Relaxed point defects in TiCu2BeTe4 (P-42m)

Each is one defect in a periodic cell, named by the atoms that it adds and removes. Nearby atoms may have rearranged, and its site needn't be the most stable one. Unless it was free, the lattice is the bulk crystal's, which may come from another functional.

Ta in place of one Ti atom (Be6Cu12TaTe24Ti5, charge +1), loosely relaxed in r2SCAN:
48
Lattice="5.9248 5.9248 -5.8687 -5.9248 -5.9248 -5.8687 -11.8496 5.9248 0" pbc="T T T"
Te -1.51 -1.506 -10.173
Te -4.434 1.484 -10.179
Te -7.414 4.436 -10.175
Te -10.35 7.419 -10.182
Be -5.932 -0.002 -8.801
Be -0.004 -0.002 -8.76
Be -5.922 5.926 -8.801
Te -4.438 -1.492 -7.424
Te -13.337 1.49 -7.424
Te -7.411 1.485 -7.416
Te -1.49 1.487 -7.424
Te -10.363 4.438 -7.423
Te -4.44 4.441 -7.416
Te 1.49 4.438 -7.422
Te -7.418 7.414 -7.425
Cu -5.927 -2.966 -5.876
Cu -14.807 0 -5.87
Ti -11.851 0 -5.861
Cu -8.887 0 -5.868
Ti -5.926 -0.002 -5.862
Cu -2.966 -0.001 -5.873
Ti -0.004 -0.002 -5.865
Cu -11.85 2.962 -5.872
Cu -5.925 2.962 -5.869
Cu 0 2.964 -5.874
Cu -8.887 5.926 -5.871
Ti -5.93 5.923 -5.863
Cu -2.964 5.924 -5.868
Ti -0.002 5.921 -5.861
Cu 2.964 5.926 -5.873
Cu -5.928 8.887 -5.873
Ta -5.921 11.842 -5.865
Te -7.413 -1.492 -4.309
Te -1.492 -1.486 -4.307
Te -10.362 1.489 -4.313
Te -4.434 1.486 -4.313
Te 1.485 1.485 -4.308
Te -7.418 4.437 -4.311
Te -1.49 4.435 -4.309
Te -4.439 7.415 -4.312
Be -0.004 0 -2.967
Be -5.925 0.002 -2.935
Be -5.929 5.921 -2.937
Te -1.514 1.513 -1.567
Te -7.41 1.484 -1.547
Te -10.351 4.429 -1.548
Te -4.44 4.442 -1.548
Cu -5.924 2.962 0

Ta in place of one Ti atom (Be6Cu12TaTe24Ti5, charge -1), loosely relaxed in r2SCAN:
48
Lattice="5.9248 5.9248 -5.8687 -5.9248 -5.9248 -5.8687 -11.8496 5.9248 0" pbc="T T T"
Ta -0.002 -0.001 -11.701
Cu -5.926 2.962 -11.728
Te -4.431 1.493 -10.15
Te 1.529 1.536 -10.13
Te -13.382 4.384 -10.12
Te -7.418 4.433 -10.149
Be -5.927 -0.004 -8.784
Be -0.004 0.003 -8.823
Be -5.927 5.925 -8.783
Te -4.428 -1.492 -7.407
Te -13.348 1.496 -7.415
Te -7.411 1.49 -7.407
Te -1.48 1.487 -7.444
Te -10.371 4.44 -7.441
Te -4.44 4.436 -7.406
Te 1.501 4.425 -7.418
Te -7.422 7.418 -7.409
Cu -5.918 -2.969 -5.861
Cu -14.821 -0.001 -5.852
Cu -8.888 -0.002 -5.851
Cu -2.95 0.002 -5.86
Ti -0.004 -0.001 -5.857
Cu -11.853 2.968 -5.867
Cu 0.003 2.957 -5.867
Cu -8.902 5.926 -5.86
Cu -2.963 5.927 -5.85
Cu 2.973 5.922 -5.852
Cu -5.932 8.893 -5.857
Ti -11.865 0.001 -5.849
Ti -5.926 -0.003 -5.845
Cu -5.925 2.963 -5.85
Ti -5.931 5.925 -5.844
Ti 0.008 5.921 -5.848
Te -7.413 -1.502 -4.286
Te -10.37 1.493 -4.293
Te -4.425 1.488 -4.289
Te 1.475 1.484 -4.27
Te -13.329 4.438 -4.268
Te -7.43 4.435 -4.288
Te -1.488 4.424 -4.287
Te -4.439 7.423 -4.287
Be -5.916 -0.006 -2.925
Be -0.002 -0.002 -2.924
Be -5.939 5.926 -2.927
Te -1.508 1.517 -1.567
Te -10.346 4.409 -1.562
Te -7.411 1.486 -1.547
Te -4.446 4.444 -1.541

Ta in place of one Ti atom (Be12Cu24TaTe48Ti11, atomic moments summing to 0.7 μB), relaxed in r2SCAN:
96
Lattice="5.9248 -5.9248 -11.7374 -11.8496 5.9248 -5.8687 11.8496 5.9248 -5.8687" pbc="T T T"
Te 4.422 4.401 -21.896
Be 5.93 5.92 -20.549
Te 1.488 4.446 -19.163
Te 7.392 4.44 -19.158
Te 4.46 7.405 -19.178
Ta -5.92 -0.001 -17.599
Cu -2.961 0.014 -17.613
Ti -0.003 0.005 -17.604
Cu 2.952 -0.011 -17.589
Cu 8.898 0.012 -17.616
Ti 11.861 0.003 -17.607
Cu 0.011 2.969 -17.609
Cu 5.913 2.962 -17.584
Cu 11.866 2.969 -17.613
Ti 0.003 5.925 -17.6
Cu 2.975 5.942 -17.609
Ti 5.927 5.933 -17.591
Te 10.368 -1.475 -16.051
Te 10.372 4.436 -16.052
Te -1.49 -1.474 -16.044
Te 4.446 -1.494 -16.05
Te -4.41 1.515 -16.021
Te 1.476 1.483 -16.038
Te 7.405 1.478 -16.042
Te 13.333 1.482 -16.038
Te -1.475 4.438 -16.042
Te 4.438 4.451 -16.035
Te 1.482 7.411 -16.043
Be -0.009 0.004 -14.664
Be 5.924 -0.011 -14.673
Be 11.846 -0.001 -14.666
Be 0.004 5.923 -14.669
Be 5.923 5.926 -14.659
Te 1.486 -1.477 -13.303
Te 7.404 -1.498 -13.291
Te -1.494 1.482 -13.288
Te 4.452 1.485 -13.304
Te 10.359 1.475 -13.287
Te -4.436 4.447 -13.295
Te 1.476 4.435 -13.283
Te 7.414 4.446 -13.293
Te -1.476 7.416 -13.301
Te 4.436 7.401 -13.28
Te 1.515 10.341 -13.315
Cu 5.92 -2.98 -11.725
Cu -2.974 0 -11.715
Ti 0.002 0 -11.74
Cu 2.971 0.014 -11.747
Ti 5.927 -0.002 -11.74
Cu 8.88 -0.013 -11.721
Cu -5.914 2.967 -11.742
Cu -0.014 2.961 -11.722
Cu 5.935 2.966 -11.747
Cu 11.837 2.96 -11.725
Ti -5.927 5.92 -11.733
Cu -2.955 5.943 -11.74
Ti 0.002 5.934 -11.734
Cu 2.957 5.918 -11.714
Ti 5.929 5.921 -11.73
Cu 8.9 5.942 -11.744
Cu 0.014 8.899 -11.743
Te 4.439 -1.48 -10.18
Te -4.449 1.492 -10.157
Te 1.481 1.484 -10.179
Te 7.399 1.482 -10.174
Te -7.408 4.433 -10.177
Te 4.449 4.433 -10.172
Te -1.488 4.453 -10.176
Te 10.367 4.452 -10.17
Te -4.451 7.406 -10.171
Te 1.478 7.413 -10.166
Te 7.405 7.409 -10.17
Be 0.002 -0.007 -8.803
Be 5.92 -0.002 -8.799
Be -5.931 5.916 -8.802
Be -0.009 5.928 -8.797
Be 5.928 5.92 -8.802
Te 1.477 -1.502 -7.429
Te -1.482 1.489 -7.447
Te 4.431 1.472 -7.419
Te -4.454 4.434 -7.42
Te 1.487 4.448 -7.434
Te 7.406 4.429 -7.423
Te -7.402 7.417 -7.432
Te -1.491 7.403 -7.411
Te 4.455 7.412 -7.429
Ti -0.001 0.002 -5.882
Cu 2.946 -0.013 -5.857
Cu -5.936 2.959 -5.851
Cu 0.006 2.961 -5.888
Cu 5.913 2.954 -5.861
Ti 0.004 5.919 -5.866
Cu 8.893 5.906 -5.851
Te 1.469 1.482 -4.299
Be -0.007 0.002 -2.925
Te -1.519 1.506 -1.561

Ta in place of one Ti atom (Be6Cu12TaTe24Ti5, charge +1), relaxed in HSE06:
48
Lattice="5.9248 5.9248 -5.8687 -5.9248 -5.9248 -5.8687 -11.8496 5.9248 0" pbc="T T T"
Ta -0.004 -0.003 -11.731
Te -4.459 1.469 -10.169
Te 1.485 1.489 -10.167
Te -13.338 4.433 -10.164
Te -7.394 4.455 -10.167
Be -5.93 -0.007 -8.803
Be -0.003 -0.001 -8.765
Be -5.924 5.93 -8.803
Te -4.455 -1.478 -7.433
Te -13.32 1.479 -7.432
Te -7.392 1.463 -7.433
Te -1.479 1.462 -7.435
Te 1.468 4.447 -7.431
Te -10.373 4.462 -7.436
Te -4.459 4.462 -7.433
Te -7.397 7.402 -7.433
Cu -5.935 -2.964 -5.869
Cu -14.804 0.01 -5.863
Ti -11.849 0.001 -5.864
Cu -8.887 0 -5.871
Ti -5.929 -0.003 -5.865
Cu -2.97 -0.011 -5.862
Ti -0.004 -0.003 -5.867
Cu -11.838 2.965 -5.868
Cu -5.925 2.962 -5.875
Cu -0.013 2.958 -5.868
Cu -8.882 5.936 -5.862
Ti -5.929 5.922 -5.866
Cu -2.965 5.926 -5.872
Ti -0.008 5.918 -5.864
Cu 2.953 5.916 -5.863
Cu -5.916 8.887 -5.869
Te -7.403 -1.468 -4.296
Te -10.372 1.467 -4.302
Te -4.457 1.468 -4.304
Te 1.465 1.47 -4.296
Te -13.318 4.452 -4.295
Te -7.396 4.456 -4.302
Te -1.481 4.457 -4.3
Te -4.45 7.393 -4.299
Be -0.003 -0.001 -2.965
Be -5.923 -0.002 -2.936
Be -5.931 5.925 -2.937
Te -7.393 1.462 -1.565
Te -1.497 1.485 -1.566
Te -10.353 4.442 -1.565
Te -4.458 4.463 -1.565
Cu -5.925 2.962 -0.009

Ta in place of one Ti atom (Be6Cu12TaTe24Ti5, atomic moments summing to 0.8 μB), relaxed in HSE06:
48
Lattice="5.9248 5.9248 -5.8687 -5.9248 -5.9248 -5.8687 -11.8496 5.9248 0" pbc="T T T"
Ta -0.005 -0.004 -11.731
Te -1.483 -1.485 -10.154
Te -4.458 1.462 -10.174
Te 1.478 1.481 -10.16
Te -7.394 4.462 -10.172
Be -5.93 -0.011 -8.8
Be -5.924 5.935 -8.8
Be -0.003 -0.001 -8.722
Te -1.511 1.491 -7.48
Te -10.342 4.434 -7.48
Te -4.453 -1.472 -7.427
Te -13.31 1.481 -7.426
Te -7.389 1.466 -7.432
Te 1.459 4.445 -7.425
Te -4.462 4.459 -7.433
Te -7.399 7.396 -7.426
Cu -5.931 -2.972 -5.875
Cu -14.81 0.014 -5.87
Ti -11.846 0.008 -5.864
Cu -8.884 0.004 -5.866
Ti -5.922 -0.001 -5.866
Cu -2.946 -0.009 -5.86
Ti -0.003 -0.002 -5.869
Cu -0.015 2.932 -5.868
Cu -11.835 2.992 -5.868
Cu -5.925 2.962 -5.865
Cu -8.906 5.934 -5.86
Ti -5.936 5.921 -5.866
Cu -2.968 5.922 -5.867
Ti -0.011 5.912 -5.864
Cu 2.958 5.912 -5.869
Cu -5.92 8.895 -5.874
Te -7.394 -1.47 -4.301
Te -10.376 1.472 -4.303
Te -4.451 1.464 -4.304
Te 1.496 1.502 -4.252
Te -13.347 4.422 -4.251
Te -7.401 4.46 -4.302
Te -1.476 4.451 -4.3
Te -4.458 7.394 -4.304
Be -0.002 -0.001 -3.019
Be -5.919 -0.001 -2.935
Be -5.935 5.924 -2.936
Te -7.396 1.462 -1.564
Te -1.487 1.472 -1.575
Te -10.364 4.453 -1.575
Te -4.455 4.464 -1.564
Cu -5.925 2.962 -0.008

Ta in place of one Ti atom (Be6Cu12TaTe24Ti5, charge -1), relaxed in HSE06:
48
Lattice="5.9248 5.9248 -5.8687 -5.9248 -5.9248 -5.8687 -11.8496 5.9248 0" pbc="T T T"
Ta -0.005 0 -11.68
Cu -5.924 2.962 -11.716
Te -4.443 1.463 -10.151
Te 1.514 1.522 -10.1
Te -13.369 4.402 -10.092
Te -7.408 4.457 -10.147
Be -5.921 -0.005 -8.787
Be -0.003 -0.001 -8.84
Be -5.934 5.926 -8.785
Te -1.463 1.462 -7.465
Te -10.388 4.465 -7.465
Te -4.447 -1.476 -7.42
Te -13.329 1.488 -7.423
Te -7.391 1.464 -7.415
Te 1.478 4.438 -7.423
Te -4.461 4.461 -7.413
Te -7.403 7.402 -7.415
Cu -5.912 -2.982 -5.85
Ti -11.874 0.004 -5.854
Cu -2.946 -0.008 -5.862
Ti -0.004 -0.001 -5.871
Cu -0.003 2.942 -5.868
Cu -11.847 2.983 -5.869
Cu -8.906 5.931 -5.862
Ti 0.015 5.914 -5.853
Cu -14.827 0.021 -5.843
Cu -8.89 -0.003 -5.841
Ti -5.926 -0.014 -5.848
Cu -5.926 2.962 -5.84
Ti -5.932 5.931 -5.846
Cu -2.961 5.928 -5.839
Cu 2.977 5.902 -5.846
Cu -5.937 8.91 -5.848
Te -7.393 -1.483 -4.28
Te -10.394 1.476 -4.291
Te -4.439 1.458 -4.292
Te 1.459 1.462 -4.265
Te -1.459 4.445 -4.286
Te -13.309 4.462 -4.262
Te -7.415 4.465 -4.287
Te -4.46 7.407 -4.282
Be -5.91 -0.011 -2.925
Be -0.003 0 -2.916
Be -5.944 5.931 -2.926
Te -7.384 1.456 -1.551
Te -1.489 1.487 -1.578
Te -10.362 4.444 -1.574
Te -4.467 4.468 -1.552
